Relaxed surfaces of LiNb8O10 (I41/amd)

Miller indices refer to the conventional cell with roughly a = 6.1 Å, c = 25.9 Å. A slab's termination, or an adsorbate's site, needn't be the most stable one. Unless it was free, the lattice is the bulk crystal's, which may come from another functional.

A (001) slab (4 Li, 32 Nb and 40 O atoms), relaxed in r2SCAN:
76
Lattice="8.5673 0 0 0 8.5673 0 0 0 27.598" pbc="T T F"
Li 7.496 7.496 7.782
O 6.304 0.122 8.402
O 4.397 2.027 8.415
O 8.418 2.231 8.4
O 6.575 4.194 8.4
O 2.028 4.399 8.415
O 0.122 6.304 8.402
O 4.194 6.572 8.401
O 2.232 8.421 8.401
Nb 4.227 0.036 8.619
Nb 6.387 2.201 8.62
Nb 0.038 4.225 8.62
Nb 2.198 6.389 8.619
Nb 6.367 0.056 10.597
O 2.138 2.139 10.617
Nb 4.318 2.106 10.599
Nb 8.561 2.184 10.559
Nb 6.432 4.241 10.559
Nb 2.108 4.319 10.599
O 4.288 4.287 10.617
Nb 0.058 6.37 10.597
Nb 4.245 6.433 10.557
O 6.432 6.432 10.555
Nb 2.18 8.56 10.557
O 8.56 8.561 10.555
Nb 2.167 6.445 12.549
Nb 4.258 8.548 12.549
Nb 6.443 2.166 12.553
Nb 8.549 4.26 12.553
O 8.485 2.209 12.712
O 6.508 4.216 12.712
O 4.218 6.505 12.708
O 2.207 8.487 12.708
O 6.325 0.097 12.804
O 4.378 2.044 12.808
O 2.048 4.381 12.808
O 0.101 6.329 12.804
Li 1.065 1.071 13.799
Li 5.361 5.355 13.799
O 4.378 0.097 14.79
O 6.325 2.045 14.794
O 0.101 4.38 14.794
O 2.048 6.328 14.79
O 2.207 2.222 14.89
O 4.218 4.204 14.89
O 6.508 6.493 14.886
O 8.485 8.5 14.886
Nb 4.258 2.162 15.049
Nb 2.167 4.264 15.049
Nb 8.549 6.449 15.045
Nb 6.443 8.544 15.045
O 2.138 0.003 16.981
Nb 4.318 0.035 16.999
Nb 2.18 2.149 17.041
Nb 6.367 2.086 17.001
O 8.56 2.148 17.043
Nb 0.058 4.339 17.001
Nb 4.245 4.276 17.041
O 6.432 4.277 17.043
Nb 2.108 6.39 16.999
O 4.288 6.422 16.981
Nb 6.432 6.468 17.039
Nb 8.561 8.525 17.039
Nb 4.227 2.106 18.979
Nb 2.198 4.32 18.979
Nb 0.038 6.484 18.978
Nb 6.387 8.509 18.978
O 4.397 0.115 19.183
O 6.304 2.02 19.196
O 2.232 2.288 19.197
O 4.194 4.137 19.197
O 0.122 4.405 19.196
O 2.028 6.31 19.183
O 6.575 6.515 19.198
O 8.418 8.478 19.198
Li 7.496 3.213 19.816

A (001) slab (2 Li, 16 Nb and 20 O atoms), relaxed in r2SCAN with the first 13 atoms held:
38
Lattice="6.058 0 0 0 6.058 0 0 0 26.6239" pbc="T T F"
Nb 3.029 0.027 12.546
Nb 3.029 3.002 12.546
O 1.62 1.514 12.71
O 4.438 1.514 12.71
O 1.642 4.543 12.825
O 4.416 4.543 12.825
Li 0 1.514 13.799
O 3.029 3.156 14.773
O 3.029 5.931 14.773
O 0 3.135 14.888
O 0 5.952 14.888
Nb 1.487 4.543 15.052
Nb 4.571 4.543 15.052
Li 0 4.543 7.768
O 1.685 1.514 8.374
O 4.373 1.514 8.374
O 1.671 4.543 8.376
O 4.387 4.543 8.376
Nb 3.029 0.025 8.634
Nb 3.029 3.004 8.634
Nb 1.553 1.514 10.562
Nb 4.505 1.514 10.562
O 0 3.034 10.572
Nb 1.582 4.543 10.613
Nb 4.476 4.543 10.613
O 0 6.053 10.572
O 1.512 1.514 17.003
O 4.546 1.514 17.003
Nb 0 3.056 17.044
Nb 3.029 3.083 17.01
Nb 0 6.031 17.044
Nb 3.029 6.004 17.01
Nb 1.513 4.543 18.982
Nb 4.545 4.543 18.982
O 3.029 3.209 19.146
O 3.029 5.878 19.146
O 0 3.196 19.171
O 0 5.891 19.171
